Relaxed surfaces of NdGa (Cmcm)

Miller indices refer to the conventional cell with roughly a = 4.4 Å, b = 11.2 Å, c = 4.2 Å. A slab's termination, or an adsorbate's site, needn't be the most stable one. Unless it was free, the lattice is the bulk crystal's, which may come from another functional.

A (111) slab (10 Ga and 10 Nd atoms), relaxed in PBEsol:
20
Lattice="6.009 0 0 1.6038 5.7963 0 0 0 28.1568" pbc="T T F"
Ga 6.02 0.458 7.989
Nd 1.495 3.199 8.059
Nd 4.628 5.521 8.583
Ga 4.522 2.395 8.76
Ga 5.964 3.466 10.655
Nd 5.94 0.351 10.98
Nd 2.954 2.632 11.448
Ga 4.52 5.334 11.677
Ga 4.332 0.571 13.584
Nd 5.869 3.267 13.771
Nd 2.942 5.544 14.386
Ga 2.874 2.442 14.573
Ga 4.291 3.476 16.48
Nd 4.252 0.382 16.709
Nd 1.267 2.662 17.176
Ga 2.846 5.344 17.502
Ga 2.685 0.619 19.397
Nd 4.183 3.289 19.573
Nd 7.316 5.611 20.098
Ga 1.187 2.556 20.167

A (010) slab (6 Ga and 6 Nd atoms), relaxed in PBEsol:
12
Lattice="4.1102 0 0 0 4.3903 0 0 0 29.892" pbc="T T F"
Nd 1.028 0 7.86
Ga 3.083 2.195 8.562
Ga 1.028 2.195 10.135
Nd 3.083 0 10.966
Nd 1.028 2.195 13.372
Ga 3.083 0 14.159
Ga 1.028 0 15.733
Nd 3.083 2.195 16.52
Nd 1.028 0 18.926
Ga 3.083 2.195 19.757
Ga 1.028 2.195 21.33
Nd 3.083 0 22.032

A (112) slab (14 Ga and 14 Nd atoms), relaxed in PBEsol:
28
Lattice="6.009 0 0 -2.8014 9.149 0 0 0 28.1161" pbc="T T F"
Ga -2.387 8.357 8.31
Nd 0.524 7.308 8.423
Nd 1.639 1.848 8.904
Ga 4.633 0.768 9.266
Ga 1.638 4.75 9.669
Nd 4.635 3.794 10.075
Nd 3.215 7.218 10.955
Ga 0.188 6.194 11.203
Ga 0.034 1.163 11.41
Nd 3.01 0.061 11.827
Nd 1.574 3.593 12.533
Ga 4.508 2.594 12.961
Ga 1.543 6.596 13.377
Nd -1.441 5.563 13.817
Nd 5.847 0.018 14.299
Ga 0.061 8.134 14.739
Ga -0.103 2.988 15.155
Nd 2.831 1.988 15.583
Nd 1.395 5.521 16.289
Ga 4.371 4.419 16.706
Ga 1.416 8.536 16.914
Nd -1.611 7.513 17.161
Nd -0.229 1.788 18.041
Ga 2.767 0.831 18.447
Ga -0.228 4.813 18.85
Nd 2.766 3.734 19.212
Nd 1.08 7.423 19.693
Ga 3.991 6.373 19.806

A (131) slab (14 Ga and 14 Nd atoms), relaxed in PBEsol:
28
Lattice="6.0141 0 0 1.2066 7.1796 0 0 0 30.3739" pbc="T T F"
Nd 3.9 6.194 7.897
Ga 1.246 1.668 8.24
Ga 6.946 6.799 8.329
Nd 4.185 2.287 8.641
Nd 1.099 4.229 10.003
Ga 5.469 7.014 10.461
Ga 4.092 4.813 10.584
Nd 1.279 0.412 11.044
Nd 4.3 2.32 12.439
Ga 2.699 5.068 12.759
Ga 1.28 2.956 12.919
Nd 5.708 5.72 13.257
Nd 1.504 0.433 14.766
Ga 5.898 3.217 15.09
Ga 4.509 1.048 15.284
Nd 2.889 3.833 15.608
Nd 5.905 5.726 17.116
Ga 3.113 1.31 17.455
Ga 2.9 6.377 17.615
Nd 6.107 1.945 17.935
Nd 3.113 3.854 19.33
Ga 1.508 6.632 19.79
Ga 6.145 4.432 19.913
Nd 3.294 0.037 20.371
Nd 6.222 1.978 21.733
Ga 4.667 4.646 22.045
Ga 3.147 2.598 22.134
Nd 1.699 5.252 22.477

A (100) slab (14 Ga and 14 Nd atoms), relaxed in PBEsol:
28
Lattice="4.1102 0 0 0 11.1874 0 0 0 28.691" pbc="T T F"
Nd 1.028 1.615 7.845
Nd 3.083 9.573 7.845
Ga 1.028 4.842 8.101
Ga 3.083 6.346 8.101
Ga 3.083 0.773 9.87
Ga 1.028 10.415 9.87
Nd 3.083 3.904 10.039
Nd 1.028 7.283 10.039
Nd 1.028 1.575 12.129
Nd 3.083 9.613 12.129
Ga 1.028 4.805 12.165
Ga 3.083 6.383 12.165
Ga 3.083 0.784 14.345
Nd 3.083 4.001 14.345
Nd 1.028 7.187 14.345
Ga 1.028 10.403 14.345
Ga 1.028 4.805 16.526
Ga 3.083 6.383 16.526
Nd 1.028 1.575 16.562
Nd 3.083 9.613 16.562
Nd 3.083 3.904 18.652
Nd 1.028 7.283 18.652
Ga 3.083 0.773 18.821
Ga 1.028 10.415 18.821
Ga 1.028 4.842 20.59
Ga 3.083 6.346 20.59
Nd 1.028 1.615 20.846
Nd 3.083 9.573 20.846

A (332) slab (20 Ga and 20 Nd atoms), relaxed in PBEsol:
40
Lattice="6.009 0 0 -2.8014 14.7938 0 0 0 27.0406" pbc="T T F"
Nd 1.348 0.229 8.009
Ga 3.089 12.469 8.292
Ga 1.577 14.5 8.83
Nd 3.05 9.546 9.006
Nd 0.105 11.891 9.017
Ga 1.535 6.886 9.437
Ga 0.087 8.938 9.86
Nd 1.464 3.943 10.133
Nd 4.579 6.33 10.194
Ga -0.155 1.28 10.331
Ga 4.471 3.329 11.023
Nd 2.901 0.685 11.335
Nd 3.134 13.056 11.271
Ga 1.544 10.377 11.493
Ga 0.111 12.441 12.064
Nd 1.496 7.4 12.416
Nd -1.467 9.74 12.449
Ga -0.046 4.711 12.63
Ga 4.516 6.736 13.273
Nd -0.133 1.697 13.445
Nd 2.935 4.065 13.595
Ga 1.493 13.819 13.767
Ga 2.848 1.05 14.411
Nd 1.467 10.815 14.592
Nd -1.496 13.156 14.625
Ga -0.111 8.114 14.977
Ga -1.544 10.179 15.548
Nd -0.1 5.076 15.706
Nd 2.875 7.5 15.77
Ga 4.339 2.433 16.018
Ga 2.956 4.482 16.71
Nd 1.43 14.225 16.846
Nd 1.337 1.819 16.907
Ga -0.087 11.617 17.181
Ga -1.535 13.67 17.604
Nd -0.105 8.664 18.023
Nd 2.959 11.009 18.035
Ga 4.432 6.056 18.21
Ga 2.92 8.086 18.748
Nd 1.453 5.533 19.032

A (130) slab (12 Ga and 12 Nd atoms), relaxed in PBEsol:
24
Lattice="4.1102 0 0 0 8.6405 0 0 0 30.9214" pbc="T T F"
Ga 1.028 5.457 8.038
Nd 1.028 2.275 8.249
Nd 3.083 7.596 8.558
Ga 3.083 4.399 8.977
Ga 1.028 0.245 10.51
Nd 1.028 5.702 11.102
Nd 3.083 2.426 11.4
Ga 3.083 7.892 11.759
Ga 1.028 3.549 13.441
Nd 1.028 0.34 13.808
Nd 3.083 5.755 14.249
Ga 3.083 2.539 14.658
Ga 1.028 6.949 16.263
Nd 1.028 3.733 16.673
Nd 3.083 0.508 17.113
Ga 3.083 5.939 17.48
Ga 1.028 1.596 19.162
Nd 1.028 7.062 19.521
Nd 3.083 3.786 19.819
Ga 3.083 0.603 20.411
Ga 1.028 5.089 21.944
Nd 1.028 1.893 22.363
Nd 3.083 7.213 22.673
Ga 3.083 4.031 22.883

A (150) slab (14 Ga and 14 Nd atoms), relaxed in PBEsol:
28
Lattice="4.1102 0 0 0 12.319 0 0 0 28.8725" pbc="T T F"
Ga 1.028 10.316 8.036
Nd 3.083 0.117 8.116
Nd 1.028 7.241 9.045
Ga 3.083 9.445 9.204
Ga 1.028 1.662 9.769
Nd 3.083 3.928 9.977
Nd 1.028 11.012 11.038
Ga 3.083 1.005 11.195
Ga 1.028 5.56 11.598
Nd 3.083 7.929 12.02
Nd 1.028 2.585 12.892
Ga 3.083 4.888 13.059
Ga 1.028 9.545 13.736
Nd 3.083 11.898 14.116
Nd 1.028 6.492 14.757
Ga 3.083 8.845 15.136
Ga 1.028 1.183 15.813
Nd 3.083 3.486 15.98
Nd 1.028 10.461 16.853
Ga 3.083 0.511 17.274
Ga 1.028 5.066 17.678
Nd 3.083 7.378 17.835
Nd 1.028 2.143 18.896
Ga 3.083 4.409 19.103
Ga 1.028 8.945 19.669
Nd 3.083 11.149 19.827
Nd 1.028 5.954 20.757
Ga 3.083 8.074 20.837

A (113) slab (16 Ga and 16 Nd atoms), relaxed in PBEsol:
32
Lattice="6.009 0 0 -1.1975 12.9313 0 0 0 26.3804" pbc="T T F"
Nd 2.146 10.416 8.339
Ga -0.761 11.54 8.382
Nd 1.689 1.132 9.25
Ga 3.389 7.722 9.323
Nd 0.374 6.698 9.459
Ga 3.416 12.923 9.483
Ga 1.637 3.964 10.333
Nd 4.661 2.909 10.608
Nd 4.828 10 10.813
Ga 1.766 8.934 10.921
Ga 0.082 0.074 11.618
Nd 3.16 6.227 11.962
Nd 1.804 11.833 11.96
Ga 0.154 5.157 12.065
Nd 1.54 2.429 13.023
Ga 3.09 9.079 13.146
Ga 4.522 1.328 13.235
Nd 0.064 7.979 13.357
Ga 1.45 5.25 14.315
Nd 4.452 4.18 14.418
Nd 4.611 11.505 14.42
Ga 1.522 10.333 14.763
Ga 5.847 1.473 15.459
Nd 2.785 0.407 15.567
Nd 2.952 7.498 15.772
Ga -0.033 6.443 16.047
Nd 1.229 3.709 16.921
Ga 2.999 10.416 16.897
Ga 4.224 2.686 17.057
Nd -0.086 9.275 17.13
Ga 1.167 11.798 17.998
Nd 4.269 12.923 18.041

A (113) slab (16 Ga and 16 Nd atoms), relaxed in PBEsol:
32
Lattice="6.009 0 0 -1.1975 12.9313 0 0 0 25.0814" pbc="T T F"
Nd 3.006 4.994 8.024
Nd 2.081 10.521 8.258
Ga -0.065 4.063 8.438
Ga -0.845 11.523 8.351
Nd 1.496 1.215 9.092
Ga 3.133 7.768 9.099
Nd 0.143 6.907 9.316
Ga 4.532 0.02 9.479
Ga 1.603 3.921 10.399
Nd 4.535 2.82 10.828
Nd 4.74 9.995 10.763
Ga 1.732 9.013 10.85
Ga 0 0.09 11.595
Nd 3.125 6.25 11.736
Nd 1.713 11.907 11.896
Ga 0.135 5.221 11.979
Ga 3.073 9.061 13.103
Nd 1.494 2.375 13.185
Nd 0.083 8.032 13.345
Ga 4.405 1.261 13.486
Ga 1.476 5.269 14.231
Nd 4.477 4.288 14.318
Nd 4.682 11.462 14.254
Ga 1.605 10.361 14.682
Ga 5.882 1.331 15.603
Nd 3.065 7.376 15.766
Nd 2.909 0.136 15.989
Ga 0.075 6.514 15.982
Ga 3.273 10.219 16.643
Ga 4.053 2.759 16.73
Nd 1.127 3.761 16.823
Nd 0.202 9.288 17.057

A (140) slab (18 Ga and 18 Nd atoms), relaxed in PBEsol:
36
Lattice="4.1102 0 0 0 20.822 0 0 0 26.2726" pbc="T T F"
Ga 1.028 18.408 8.088
Nd 3.083 20.521 8.344
Nd 1.028 15.25 8.722
Ga 1.028 9.692 9.117
Ga 3.083 17.423 9.179
Nd 3.083 11.879 9.35
Nd 1.028 6.569 9.893
Ga 1.028 1.049 10.14
Ga 3.083 8.781 10.237
Nd 3.083 3.297 10.651
Ga 1.028 13.406 11.126
Nd 1.028 18.793 11.145
Ga 3.083 0.279 11.51
Nd 3.083 15.677 11.859
Nd 1.028 10.301 12.126
Ga 1.028 4.794 12.409
Ga 3.083 12.577 12.507
Nd 3.083 7.094 12.914
Nd 1.028 1.706 13.358
Ga 1.028 17.045 13.766
Ga 3.083 4.006 13.864
Nd 3.083 19.321 14.146
Nd 1.028 13.946 14.414
Ga 1.028 8.521 14.763
Nd 3.083 10.829 15.128
Ga 3.083 16.216 15.146
Nd 1.028 5.504 15.621
Ga 1.028 0.019 16.036
Ga 3.083 7.751 16.132
Nd 3.083 2.232 16.38
Nd 1.028 17.743 16.922
Ga 1.028 12.2 17.093
Ga 3.083 19.931 17.156
Nd 3.083 14.372 17.55
Nd 1.028 9.101 17.929
Ga 3.083 11.214 18.185
